Relaxed structures from a DFT study of GeH4 adsorbed on hydroxylated monoclinic HfO2(-111), with 2.3 terminal OH, 2.3 bridging OH and 2.3 H2O per nm²

They can include metastable forms and reference structures, such as a clean host or a free molecule. Learned potentials proposed many of the starting structures, and made any amorphous part.

A slab (GeH28Hf36O84), relaxed in r2SCAN+rVV10 with the first 54 atoms held:
149
Lattice="11.8704 0 0 -4.9449 11.0328 0 0 0 28" pbc="T T F"
H 5.781 0.335 5.001
H 0.175 4.016 5.002
H 6.436 7.677 5
H 2.74 1.61 5.149
H 3.403 8.965 5.148
O 3.085 2.509 5.249
H 2.27 3.106 5.204
H 9.008 5.277 5.155
O -2.521 6.178 5.25
H 8.532 6.772 5.204
O 3.746 9.864 5.249
H 2.93 10.46 5.204
O 6.57 0.337 5.549
O 0.965 4.016 5.55
O 7.226 7.679 5.548
H 7.351 2.435 5.778
H 1.745 6.111 5.779
H -3.86 9.795 5.774
O 7.866 3.129 6.224
O 2.26 6.805 6.224
O -3.345 10.486 6.223
O 10.631 0.476 6.784
O 5.026 4.154 6.785
O -0.58 7.831 6.784
O 4.208 0.469 6.934
O -1.397 4.146 6.936
O 4.867 7.824 6.936
Hf 9.511 2.274 7.338
Hf 3.906 5.952 7.338
Hf -1.699 9.63 7.337
Hf 3.778 2.548 7.42
Hf -1.828 6.225 7.42
Hf 4.438 9.903 7.42
O 8.237 0.675 7.487
O 2.632 4.353 7.487
O -2.974 8.031 7.483
Hf 6.253 0.118 7.598
O 1.75 1.951 7.561
Hf 0.649 3.796 7.598
O 8.016 5.628 7.565
Hf 6.913 7.473 7.598
O 2.41 9.307 7.561
Hf 0.501 0.396 7.899
Hf 6.766 4.074 7.9
Hf 1.161 7.751 7.899
O 5.815 2.093 8.199
O 0.21 5.771 8.199
O 6.476 9.449 8.198
O -0.583 2.231 8.48
O 5.682 5.909 8.48
O 0.077 9.586 8.479
O 8.479 3.11 8.806
O 2.873 6.789 8.806
O -2.731 10.466 8.805
O 3.738 2.848 9.461
O -1.867 6.524 9.459
O 4.398 10.202 9.459
O 6.619 0.162 9.839
O 1.014 3.839 9.84
O 7.279 7.515 9.838
O 0.205 0.294 10.022
O 6.471 3.969 10.022
O 0.864 7.646 10.021
Hf 5.461 1.995 10.361
Hf -0.142 5.671 10.359
Hf 6.122 9.349 10.359
O 4.206 0.415 10.604
Hf -0.266 2.295 10.628
O -1.399 4.091 10.605
Hf 6 5.969 10.617
O 4.866 7.768 10.607
Hf 0.396 9.646 10.617
O 9.647 1.683 10.818
Hf 8.512 3.485 10.812
O 4.041 5.36 10.811
Hf 2.904 7.16 10.81
O -1.564 9.038 10.813
Hf -2.702 10.842 10.808
Hf 8.393 0.1 11.038
Hf 2.787 3.779 11.041
Hf -2.817 7.457 11.036
O 1.769 1.807 11.397
O 8.036 5.48 11.397
O 2.432 9.156 11.393
O 7.235 1.94 11.576
O 1.626 5.613 11.575
O -3.978 9.294 11.569
O 4.516 2.929 11.943
O -1.091 6.6 11.94
O 5.173 10.279 11.937
O -0.25 2.651 12.645
O 6.016 6.312 12.631
O 0.414 9.999 12.627
O 3.23 7.215 12.943
O -2.375 10.898 12.938
O 8.841 3.549 12.955
O 2.435 3.678 13.192
O -3.174 7.358 13.18
O 3.087 11.023 13.182
Hf 1.481 1.699 13.524
Hf 7.746 5.38 13.523
Hf 2.143 9.054 13.521
Hf 7.6 1.96 13.798
Hf 1.991 5.642 13.808
O 0.896 7.495 13.845
Hf -3.616 9.321 13.797
O 0.239 0.135 13.862
O 5.611 1.412 13.901
O 6.51 3.815 13.883
O 0.004 5.089 13.935
O 6.269 8.763 13.899
Hf 4.475 3.222 13.976
Hf -1.133 6.911 13.969
Hf 5.13 10.575 13.969
Hf -1.274 3.502 14.133
Hf 4.993 7.176 14.098
Hf -0.611 10.857 14.092
O 9.641 1.599 14.455
O 4.037 5.294 14.486
O -1.574 8.98 14.476
O 3.226 1.624 14.633
O -2.386 5.331 14.633
O 3.882 8.977 14.635
O 0.41 2.632 15.196
O 6.655 6.342 15.198
O 1.043 10.005 15.195
H 7.168 7.056 15.619
H 1.559 10.712 15.625
H 0.918 3.319 15.658
O 7.279 1.652 15.842
O -3.944 9.039 15.844
O 1.678 5.438 15.862
O -0.425 6.978 16.149
H 5.962 2.611 16.209
O 5.162 3.22 16.167
H 0.386 6.377 16.197
H -0.072 7.878 16.216
H 6.621 9.984 16.198
O 5.821 10.596 16.156
H 11.132 0.454 16.252
H 5.524 4.111 16.275
H 8.079 1.603 16.372
H 2.474 5.442 16.4
H -3.149 9.039 16.385
H 10.02 3.324 16.517
H 7.903 4.548 16.976
Ge 9.261 4.186 17.543
H -1.779 5.408 17.866
H 9.101 3.287 18.766

A slab (GeH28Hf36O84), relaxed in r2SCAN+rVV10 with the first 54 atoms held:
149
Lattice="11.8704 0 0 -4.9449 11.0328 0 0 0 28" pbc="T T F"
H 5.781 0.335 5.001
H 0.175 4.016 5.002
H 6.436 7.677 5
H 2.74 1.61 5.149
H 3.403 8.965 5.148
O 3.085 2.509 5.249
H 2.27 3.106 5.204
H 9.008 5.277 5.155
O -2.521 6.178 5.25
H 8.532 6.772 5.204
O 3.746 9.864 5.249
H 2.93 10.46 5.204
O 6.57 0.337 5.549
O 0.965 4.016 5.55
O 7.226 7.679 5.548
H 7.351 2.435 5.778
H 1.745 6.111 5.779
H -3.86 9.795 5.774
O 7.866 3.129 6.224
O 2.26 6.805 6.224
O -3.345 10.486 6.223
O 10.631 0.476 6.784
O 5.026 4.154 6.785
O -0.58 7.831 6.784
O 4.208 0.469 6.934
O -1.397 4.146 6.936
O 4.867 7.824 6.936
Hf 9.511 2.274 7.338
Hf 3.906 5.952 7.338
Hf -1.699 9.63 7.337
Hf 3.778 2.548 7.42
Hf -1.828 6.225 7.42
Hf 4.438 9.903 7.42
O 8.237 0.675 7.487
O 2.632 4.353 7.487
O -2.974 8.031 7.483
Hf 6.253 0.118 7.598
O 1.75 1.951 7.561
Hf 0.649 3.796 7.598
O 8.016 5.628 7.565
Hf 6.913 7.473 7.598
O 2.41 9.307 7.561
Hf 0.501 0.396 7.899
Hf 6.766 4.074 7.9
Hf 1.161 7.751 7.899
O 5.815 2.093 8.199
O 0.21 5.771 8.199
O 6.476 9.449 8.198
O -0.583 2.231 8.48
O 5.682 5.909 8.48
O 0.077 9.586 8.479
O 8.479 3.11 8.806
O 2.873 6.789 8.806
O -2.731 10.466 8.805
O 3.739 2.848 9.461
O -1.867 6.524 9.459
O 4.398 10.202 9.459
O 6.619 0.162 9.84
O 1.013 3.839 9.84
O 7.279 7.515 9.838
O 0.205 0.294 10.022
O 6.471 3.969 10.022
O 0.864 7.646 10.021
Hf 5.461 1.995 10.361
Hf -0.142 5.671 10.359
Hf 6.122 9.349 10.358
O 4.206 0.415 10.605
Hf -0.266 2.295 10.628
O -1.399 4.091 10.605
Hf 6 5.969 10.617
O 4.866 7.768 10.607
Hf 0.396 9.646 10.616
O 9.647 1.683 10.818
Hf 8.512 3.485 10.812
O 4.041 5.36 10.811
Hf 2.904 7.16 10.81
O -1.564 9.039 10.812
Hf -2.702 10.842 10.808
Hf 8.393 0.099 11.037
Hf 2.787 3.779 11.041
Hf -2.817 7.457 11.036
O 1.77 1.807 11.397
O 8.036 5.481 11.397
O 2.432 9.156 11.394
O 7.235 1.94 11.575
O 1.626 5.613 11.575
O -3.978 9.294 11.569
O 4.516 2.929 11.943
O -1.091 6.6 11.94
O 5.173 10.279 11.937
O -0.25 2.651 12.645
O 6.016 6.313 12.631
O 0.414 9.998 12.627
O 3.23 7.215 12.943
O -2.375 10.898 12.938
O 8.841 3.549 12.955
O 2.435 3.678 13.192
O -3.174 7.359 13.18
O 3.087 11.023 13.182
Hf 1.481 1.7 13.523
Hf 7.746 5.38 13.522
Hf 2.143 9.054 13.521
Hf 7.6 1.96 13.798
Hf 1.991 5.642 13.809
O 0.897 7.495 13.848
Hf -3.616 9.322 13.797
O 0.238 0.136 13.859
O 5.611 1.413 13.9
O 6.51 3.815 13.882
O 0.003 5.09 13.934
O 6.269 8.764 13.9
Hf 4.475 3.222 13.976
Hf -1.133 6.911 13.969
Hf 5.13 10.576 13.969
Hf -1.274 3.502 14.133
Hf 4.993 7.177 14.098
Hf -0.611 10.857 14.093
O 9.641 1.599 14.454
O 4.037 5.294 14.486
O -1.573 8.979 14.477
O 3.226 1.624 14.633
O -2.386 5.331 14.633
O 3.882 8.977 14.636
O 0.41 2.632 15.195
O 6.655 6.342 15.198
O 1.044 10.007 15.195
H 7.168 7.056 15.62
H 1.56 10.715 15.623
H 0.918 3.32 15.657
O 7.278 1.649 15.841
O -3.942 9.047 15.845
O 1.677 5.433 15.862
O -0.427 6.973 16.15
H 11.129 0.461 16.249
H 5.963 2.61 16.209
O 5.164 3.219 16.167
H 0.384 6.372 16.196
H -0.074 7.872 16.22
H 6.623 9.992 16.198
O 5.821 10.602 16.155
H 5.526 4.11 16.274
H 8.079 1.598 16.372
H 2.473 5.438 16.4
H -3.147 9.047 16.385
H 10.024 3.327 16.516
H 7.896 4.532 16.971
Ge 9.256 4.184 17.541
H -1.795 5.414 17.861
H 9.101 3.286 18.764

A slab (GeH28Hf36O84), relaxed in r2SCAN+rVV10 with the first 54 atoms held:
149
Lattice="11.8704 0 0 -4.9449 11.0328 0 0 0 28" pbc="T T F"
H 5.781 0.335 5.001
H 0.175 4.016 5.002
H 6.436 7.677 5
H 2.74 1.61 5.149
H 3.403 8.965 5.148
O 3.085 2.509 5.249
H 2.27 3.106 5.204
H 9.008 5.277 5.155
O -2.521 6.178 5.25
H 8.532 6.772 5.204
O 3.746 9.864 5.249
H 2.93 10.46 5.204
O 6.57 0.337 5.549
O 0.965 4.016 5.55
O 7.226 7.679 5.548
H 7.351 2.435 5.778
H 1.745 6.111 5.779
H -3.86 9.795 5.774
O 7.866 3.129 6.224
O 2.26 6.805 6.224
O -3.345 10.486 6.223
O 10.631 0.476 6.784
O 5.026 4.154 6.785
O -0.58 7.831 6.784
O 4.208 0.469 6.934
O -1.397 4.146 6.936
O 4.867 7.824 6.936
Hf 9.511 2.274 7.338
Hf 3.906 5.952 7.338
Hf -1.699 9.63 7.337
Hf 3.778 2.548 7.42
Hf -1.828 6.225 7.42
Hf 4.438 9.903 7.42
O 8.237 0.675 7.487
O 2.632 4.353 7.487
O -2.974 8.031 7.483
Hf 6.253 0.118 7.598
O 1.75 1.951 7.561
Hf 0.649 3.796 7.598
O 8.016 5.628 7.565
Hf 6.913 7.473 7.598
O 2.41 9.307 7.561
Hf 0.501 0.396 7.899
Hf 6.766 4.074 7.9
Hf 1.161 7.751 7.899
O 5.815 2.093 8.199
O 0.21 5.771 8.199
O 6.476 9.449 8.198
O -0.583 2.231 8.48
O 5.682 5.909 8.48
O 0.077 9.586 8.479
O 8.479 3.11 8.806
O 2.873 6.789 8.806
O -2.731 10.466 8.805
O 3.739 2.848 9.461
O -1.867 6.525 9.459
O 4.399 10.202 9.459
O 6.619 0.163 9.839
O 1.014 3.839 9.84
O 7.279 7.515 9.838
O 0.205 0.294 10.022
O 6.471 3.969 10.022
O 0.864 7.646 10.021
Hf 5.461 1.995 10.361
Hf -0.142 5.671 10.359
Hf 6.122 9.349 10.359
O 4.206 0.415 10.605
Hf -0.266 2.295 10.628
O -1.4 4.091 10.604
Hf 6 5.969 10.617
O 4.866 7.768 10.607
Hf 0.396 9.647 10.617
O 9.647 1.683 10.818
Hf 8.512 3.485 10.812
O 4.041 5.36 10.812
Hf 2.904 7.16 10.81
O -1.564 9.039 10.813
Hf -2.702 10.842 10.808
Hf 8.393 0.1 11.038
Hf 2.787 3.78 11.041
Hf -2.817 7.457 11.037
O 1.77 1.807 11.397
O 8.036 5.481 11.397
O 2.432 9.157 11.393
O 7.235 1.94 11.576
O 1.626 5.613 11.575
O -3.978 9.294 11.569
O 4.516 2.929 11.943
O -1.091 6.6 11.94
O 5.173 10.279 11.937
O -0.25 2.652 12.645
O 6.016 6.313 12.632
O 0.414 9.999 12.627
O 3.231 7.216 12.943
O -2.375 10.898 12.938
O 8.841 3.549 12.955
O 2.435 3.678 13.192
O -3.174 7.359 13.18
O 3.087 11.024 13.182
Hf 1.481 1.7 13.523
Hf 7.746 5.381 13.523
Hf 2.143 9.055 13.521
Hf 7.6 1.961 13.798
Hf 1.991 5.643 13.809
O 0.897 7.495 13.847
Hf -3.616 9.322 13.798
O 0.238 0.136 13.858
O 5.611 1.413 13.901
O 6.51 3.815 13.883
O 0.004 5.09 13.935
O 6.27 8.764 13.901
Hf 4.475 3.223 13.976
Hf -1.132 6.911 13.969
Hf 5.13 10.576 13.969
Hf -1.274 3.502 14.133
Hf 4.994 7.177 14.098
Hf -0.61 10.857 14.093
O 9.641 1.6 14.455
O 4.037 5.295 14.486
O -1.573 8.98 14.476
O 3.226 1.624 14.633
O -2.386 5.331 14.633
O 3.882 8.977 14.636
O 0.41 2.632 15.196
O 6.655 6.342 15.199
O 1.044 10.006 15.195
H 7.168 7.056 15.621
H 1.56 10.714 15.624
H 0.918 3.319 15.659
O 7.278 1.649 15.842
O -3.941 9.049 15.845
O 1.678 5.435 15.862
O -0.425 6.976 16.15
H 11.13 0.464 16.247
H 5.961 2.61 16.209
O 5.163 3.22 16.167
H 0.385 6.374 16.196
H -0.072 7.875 16.218
H 6.624 9.994 16.199
O 5.822 10.604 16.155
H 5.526 4.11 16.276
H 8.079 1.599 16.372
H 2.474 5.44 16.4
H -3.146 9.049 16.386
H 10.025 3.33 16.521
H 7.899 4.538 16.972
Ge 9.257 4.187 17.545
H -1.793 5.416 17.868
H 9.098 3.289 18.768

A slab (GeH28Hf36O84), relaxed in r2SCAN+rVV10 with the first 54 atoms held:
149
Lattice="11.8704 0 0 -4.9449 11.0328 0 0 0 28" pbc="T T F"
H 5.781 0.335 5.001
H 0.175 4.016 5.002
H 6.436 7.677 5
H 2.74 1.61 5.149
H 3.403 8.965 5.148
O 3.085 2.509 5.249
H 2.27 3.106 5.204
H 9.008 5.277 5.155
O -2.521 6.178 5.25
H 8.532 6.772 5.204
O 3.746 9.864 5.249
H 2.93 10.46 5.204
O 6.57 0.337 5.549
O 0.965 4.016 5.55
O 7.226 7.679 5.548
H 7.351 2.435 5.778
H 1.745 6.111 5.779
H -3.86 9.795 5.774
O 7.866 3.129 6.224
O 2.26 6.805 6.224
O -3.345 10.486 6.223
O 10.631 0.476 6.784
O 5.026 4.154 6.785
O -0.58 7.831 6.784
O 4.208 0.469 6.934
O -1.397 4.146 6.936
O 4.867 7.824 6.936
Hf 9.511 2.274 7.338
Hf 3.906 5.952 7.338
Hf -1.699 9.63 7.337
Hf 3.778 2.548 7.42
Hf -1.828 6.225 7.42
Hf 4.438 9.903 7.42
O 8.237 0.675 7.487
O 2.632 4.353 7.487
O -2.974 8.031 7.483
Hf 6.253 0.118 7.598
O 1.75 1.951 7.561
Hf 0.649 3.796 7.598
O 8.016 5.628 7.565
Hf 6.913 7.473 7.598
O 2.41 9.307 7.561
Hf 0.501 0.396 7.899
Hf 6.766 4.074 7.9
Hf 1.161 7.751 7.899
O 5.815 2.093 8.199
O 0.21 5.771 8.199
O 6.476 9.449 8.198
O -0.583 2.231 8.48
O 5.682 5.909 8.48
O 0.077 9.586 8.479
O 8.479 3.11 8.806
O 2.873 6.789 8.806
O -2.731 10.466 8.805
O 3.739 2.848 9.461
O -1.867 6.525 9.459
O 4.399 10.202 9.459
O 6.619 0.163 9.839
O 1.014 3.839 9.84
O 7.279 7.515 9.838
O 0.205 0.294 10.022
O 6.471 3.969 10.022
O 0.864 7.646 10.021
Hf 5.461 1.995 10.361
Hf -0.142 5.671 10.359
Hf 6.122 9.349 10.359
O 4.206 0.415 10.604
Hf -0.266 2.295 10.628
O -1.399 4.091 10.604
Hf 6 5.969 10.617
O 4.866 7.768 10.607
Hf 0.396 9.647 10.616
O 9.647 1.683 10.818
Hf 8.512 3.485 10.812
O 4.041 5.36 10.812
Hf 2.904 7.161 10.81
O -1.564 9.039 10.813
Hf -2.702 10.842 10.808
Hf 8.393 0.1 11.038
Hf 2.787 3.78 11.041
Hf -2.817 7.457 11.036
O 1.77 1.808 11.397
O 8.036 5.481 11.397
O 2.432 9.157 11.393
O 7.235 1.94 11.576
O 1.626 5.613 11.575
O -3.978 9.294 11.569
O 4.516 2.929 11.943
O -1.091 6.6 11.94
O 5.173 10.279 11.937
O -0.25 2.653 12.645
O 6.016 6.314 12.631
O 0.414 10 12.627
O 3.231 7.216 12.943
O -2.375 10.898 12.938
O 8.841 3.55 12.955
O 2.435 3.678 13.192
O -3.174 7.359 13.18
O 3.087 11.024 13.182
Hf 1.482 1.7 13.523
Hf 7.746 5.381 13.523
Hf 2.143 9.055 13.521
Hf 7.6 1.961 13.798
Hf 1.992 5.643 13.809
O 0.896 7.496 13.845
Hf -3.616 9.323 13.797
O 0.238 0.136 13.859
O 5.611 1.413 13.901
O 6.51 3.815 13.883
O 0.004 5.09 13.936
O 6.27 8.764 13.9
Hf 4.475 3.223 13.976
Hf -1.132 6.911 13.969
Hf 5.13 10.576 13.969
Hf -1.274 3.503 14.133
Hf 4.994 7.177 14.098
Hf -0.61 10.858 14.092
O 9.641 1.6 14.455
O 4.038 5.295 14.486
O -1.573 8.98 14.476
O 3.226 1.624 14.633
O -2.386 5.332 14.633
O 3.882 8.977 14.636
O 0.41 2.631 15.196
O 6.655 6.343 15.198
O 1.044 10.006 15.195
H 7.168 7.056 15.62
H 1.56 10.714 15.624
H 0.918 3.317 15.659
O 7.278 1.648 15.841
O -3.942 9.047 15.845
O 1.679 5.441 15.863
O -0.425 6.979 16.149
H 11.13 0.462 16.248
H 5.961 2.609 16.209
O 5.163 3.219 16.167
H 0.386 6.379 16.197
H -0.074 7.879 16.216
H 6.623 9.993 16.198
O 5.822 10.603 16.155
H 5.527 4.109 16.276
H 8.078 1.597 16.372
H 2.476 5.447 16.4
H -3.146 9.047 16.385
H 10.031 3.331 16.52
H 7.899 4.531 16.966
Ge 9.257 4.186 17.541
H -1.798 5.418 17.864
H 9.101 3.287 18.764
